Relaxed structures from a DFT study of the etch step ClF3(g) → ClF (near the surface, with no covalent bond to it) + 2 F (together on the site's own Si), with the surface's Si-Si (the named bond) parted (the first reaction of ClF3 near the Si-Si back bond of (*Si)3SiF) on Si(111), with one F on each top Si atom

They can include metastable forms and reference structures, such as a clean host or a free molecule. Learned potentials proposed many of the starting structures, and made any amorphous part.

A slab (ClF12H9Si54), relaxed in r2SCAN+rVV10 with the first 27 atoms held:
76
Lattice="11.531 0 0 -5.7655 9.9861 0 0 0 27.5" pbc="T T F"
H 1.922 1.11 6
H 5.765 1.11 6
H 9.609 1.11 6
H 0 4.438 6
H 3.844 4.438 6
H 7.687 4.438 6
H -1.922 7.767 6
H 1.922 7.767 6
H 5.766 7.767 6
Si 1.922 1.11 7.495
Si 5.765 1.11 7.495
Si 9.609 1.11 7.495
Si 0 4.438 7.495
Si 3.844 4.438 7.495
Si 7.687 4.438 7.495
Si -1.922 7.767 7.495
Si 1.922 7.767 7.495
Si 5.766 7.767 7.495
Si 0 0 8.28
Si 3.844 0 8.28
Si 7.687 0 8.28
Si -1.922 3.329 8.28
Si 1.922 3.329 8.28
Si 5.766 3.329 8.28
Si -3.844 6.657 8.28
Si 0 6.657 8.28
Si 3.844 6.657 8.28
Si -0.003 0.006 10.629
Si 3.847 0.01 10.631
Si 7.688 0 10.629
Si -1.917 3.321 10.63
Si 1.924 3.328 10.641
Si 5.758 3.32 10.631
Si -3.841 6.656 10.606
Si 0.009 6.657 10.629
Si 3.837 6.657 10.629
Si 0.004 2.22 11.444
Si 7.687 2.219 11.414
Si -1.923 5.548 11.381
Si 1.923 5.544 11.444
Si 5.771 5.549 11.376
Si -3.842 8.871 11.376
Si 0 8.877 11.414
Si 3.844 8.876 11.416
Si 3.84 2.221 11.46
Si -1.933 5.554 13.72
Si 5.776 5.553 13.712
Si -3.843 8.865 13.712
Si 0.009 2.22 13.815
Si 3.831 2.226 13.84
Si 7.685 2.22 13.77
Si 1.925 5.54 13.815
Si -0.002 8.878 13.77
Si 3.846 8.875 13.773
Si 5.769 1.108 14.54
Si 9.606 1.109 14.532
Si 7.686 4.448 14.499
Si -0.037 4.46 14.536
Si -1.931 7.763 14.498
Si 1.921 7.77 14.532
Si 5.779 7.759 14.497
Si 1.916 1.056 14.556
Si 3.887 4.47 14.556
F 1.883 0.757 16.136
F 5.796 1.092 16.146
F 9.597 1.108 16.139
F 1.955 3.31 16.125
F 7.687 4.47 16.103
F -0.267 4.593 16.137
F 4.13 4.647 16.137
F 5.802 7.745 16.101
F -1.949 7.752 16.103
F 1.917 7.778 16.139
Cl 1.568 3.533 17.876
F 2.93 2.745 18.176
F 1.3 3.687 19.524

A slab (ClF12H9Si54), relaxed in r2SCAN+rVV10 with the first 27 atoms held:
76
Lattice="11.531 0 0 -5.7655 9.9861 0 0 0 27.5" pbc="T T F"
H 1.922 1.11 6
H 5.765 1.11 6
H 9.609 1.11 6
H 0 4.438 6
H 3.844 4.438 6
H 7.687 4.438 6
H -1.922 7.767 6
H 1.922 7.767 6
H 5.766 7.767 6
Si 1.922 1.11 7.495
Si 5.765 1.11 7.495
Si 9.609 1.11 7.495
Si 0 4.438 7.495
Si 3.844 4.438 7.495
Si 7.687 4.438 7.495
Si -1.922 7.767 7.495
Si 1.922 7.767 7.495
Si 5.766 7.767 7.495
Si 0 0 8.28
Si 3.844 0 8.28
Si 7.687 0 8.28
Si -1.922 3.329 8.28
Si 1.922 3.329 8.28
Si 5.766 3.329 8.28
Si -3.844 6.657 8.28
Si 0 6.657 8.28
Si 3.844 6.657 8.28
Si 3.845 0.016 10.635
Si 7.69 0 10.626
Si 11.528 0 10.624
Si -1.922 3.333 10.624
Si 1.936 3.322 10.637
Si 5.753 3.321 10.638
Si -3.841 6.653 10.621
Si -0.001 6.655 10.623
Si 3.844 6.658 10.626
Si 0.001 2.221 11.4
Si 7.688 2.222 11.404
Si -1.92 5.549 11.419
Si 1.921 5.546 11.404
Si 5.769 5.546 11.403
Si -3.841 8.874 11.387
Si -0.001 8.875 11.395
Si 3.844 8.875 11.416
Si 3.844 2.219 11.497
Si -0.008 2.225 13.748
Si -3.845 8.867 13.73
Si 0.002 8.872 13.741
Si 7.693 2.224 13.753
Si 1.919 5.549 13.753
Si 5.769 5.548 13.751
Si -1.922 5.551 13.778
Si 3.844 8.875 13.773
Si 3.844 2.22 13.901
Si 1.88 1.08 14.525
Si 5.806 1.084 14.542
Si 9.61 1.112 14.519
Si 0.005 4.438 14.522
Si 7.685 4.439 14.523
Si -1.922 7.779 14.511
Si 1.917 7.764 14.518
Si 5.772 7.764 14.514
Si 3.845 4.483 14.555
F 1.697 0.938 16.123
F 5.979 0.962 16.132
F 9.619 1.127 16.121
F 0.017 4.422 16.124
F 7.676 4.431 16.125
F 3.849 4.694 16.139
F -1.931 7.832 16.116
F 1.898 7.764 16.12
F 5.801 7.771 16.116
F 3.826 2.274 17.15
Cl 3.624 0.784 18.042
F 4.957 1.179 18.85
F -2.23 9.346 18.969

A slab (ClF12H9Si54), relaxed in r2SCAN+rVV10 with the first 27 atoms held:
76
Lattice="11.531 0 0 -5.7655 9.9861 0 0 0 27.5" pbc="T T F"
H 1.922 1.11 6
H 5.765 1.11 6
H 9.609 1.11 6
H 0 4.438 6
H 3.844 4.438 6
H 7.687 4.438 6
H -1.922 7.767 6
H 1.922 7.767 6
H 5.766 7.767 6
Si 1.922 1.11 7.495
Si 5.765 1.11 7.495
Si 9.609 1.11 7.495
Si 0 4.438 7.495
Si 3.844 4.438 7.495
Si 7.687 4.438 7.495
Si -1.922 7.767 7.495
Si 1.922 7.767 7.495
Si 5.766 7.767 7.495
Si 0 0 8.28
Si 3.844 0 8.28
Si 7.687 0 8.28
Si -1.922 3.329 8.28
Si 1.922 3.329 8.28
Si 5.766 3.329 8.28
Si -3.844 6.657 8.28
Si 0 6.657 8.28
Si 3.844 6.657 8.28
Si 3.844 0.016 10.638
Si -1.921 3.331 10.62
Si 1.938 3.32 10.637
Si 5.751 3.32 10.637
Si -3.841 6.656 10.622
Si -0.002 6.656 10.623
Si 3.844 6.659 10.626
Si 1.923 9.984 10.626
Si 5.765 9.984 10.626
Si 0.001 2.221 11.396
Si 7.689 2.222 11.393
Si -1.921 5.546 11.411
Si 1.921 5.546 11.4
Si 5.769 5.546 11.399
Si -3.84 8.875 11.4
Si -0.002 8.875 11.401
Si 3.845 8.876 11.417
Si 3.845 2.218 11.507
Si -0.004 2.223 13.742
Si 7.696 2.223 13.738
Si 1.919 5.548 13.748
Si 5.77 5.548 13.746
Si -3.843 8.872 13.748
Si -1.921 5.544 13.767
Si 0 8.871 13.75
Si 3.845 8.876 13.775
Si 3.845 2.216 13.917
Si 5.818 1.086 14.546
Si 9.611 1.116 14.513
Si 0.005 4.435 14.514
Si 7.684 4.434 14.512
Si -1.922 7.765 14.511
Si 1.918 7.762 14.518
Si 5.772 7.762 14.517
Si 1.875 1.085 14.55
Si 3.845 4.486 14.552
F 1.652 0.972 16.134
F 6.05 0.98 16.131
F 9.609 1.138 16.116
F 0.016 4.425 16.118
F 7.67 4.421 16.116
F 3.848 4.718 16.137
F -1.924 7.762 16.117
F 1.901 7.756 16.121
F 5.79 7.753 16.12
F 3.851 2.23 16.997
F -1.886 9.982 17.648
Cl 4.067 1.357 18.49
F 4.264 0.408 19.883

A slab (ClF12H9Si54), relaxed in r2SCAN+rVV10 with the first 27 atoms held:
76
Lattice="11.531 0 0 -5.7655 9.9861 0 0 0 27.5" pbc="T T F"
H 1.922 1.11 6
H 5.765 1.11 6
H 9.609 1.11 6
H 0 4.438 6
H 3.844 4.438 6
H 7.687 4.438 6
H -1.922 7.767 6
H 1.922 7.767 6
H 5.766 7.767 6
Si 1.922 1.11 7.495
Si 5.765 1.11 7.495
Si 9.609 1.11 7.495
Si 0 4.438 7.495
Si 3.844 4.438 7.495
Si 7.687 4.438 7.495
Si -1.922 7.767 7.495
Si 1.922 7.767 7.495
Si 5.766 7.767 7.495
Si 0 0 8.28
Si 3.844 0 8.28
Si 7.687 0 8.28
Si -1.922 3.329 8.28
Si 1.922 3.329 8.28
Si 5.766 3.329 8.28
Si -3.844 6.657 8.28
Si 0 6.657 8.28
Si 3.844 6.657 8.28
Si -0.003 0.007 10.63
Si 3.847 0.011 10.631
Si 7.688 0 10.629
Si -1.917 3.321 10.63
Si 1.924 3.327 10.641
Si 5.758 3.32 10.631
Si -3.842 6.656 10.606
Si 0.009 6.657 10.629
Si 3.837 6.657 10.629
Si 0.005 2.22 11.446
Si 7.687 2.219 11.414
Si -1.923 5.548 11.379
Si 1.923 5.544 11.442
Si 5.771 5.549 11.377
Si -3.842 8.871 11.377
Si 0 8.877 11.414
Si 3.844 8.876 11.416
Si 3.84 2.221 11.461
Si -1.933 5.554 13.717
Si 5.775 5.553 13.712
Si -3.843 8.866 13.712
Si 0.009 2.22 13.819
Si 3.831 2.227 13.841
Si 7.685 2.22 13.769
Si 1.926 5.541 13.812
Si -0.002 8.878 13.77
Si 3.846 8.875 13.773
Si 5.769 1.108 14.54
Si 9.605 1.109 14.533
Si 7.686 4.448 14.497
Si -0.036 4.462 14.533
Si -1.931 7.763 14.498
Si 1.921 7.77 14.532
Si 5.779 7.759 14.498
Si 1.917 1.055 14.56
Si 3.886 4.471 14.556
F 1.889 0.752 16.139
F 5.798 1.092 16.146
F 9.593 1.107 16.14
F 1.95 3.307 16.131
F 7.689 4.47 16.102
F -0.265 4.606 16.134
F 4.125 4.653 16.137
F -1.949 7.747 16.102
F 5.802 7.746 16.101
F 1.917 7.774 16.139
Cl 1.567 3.616 17.872
F 2.919 2.825 18.209
F 1.303 3.852 19.51
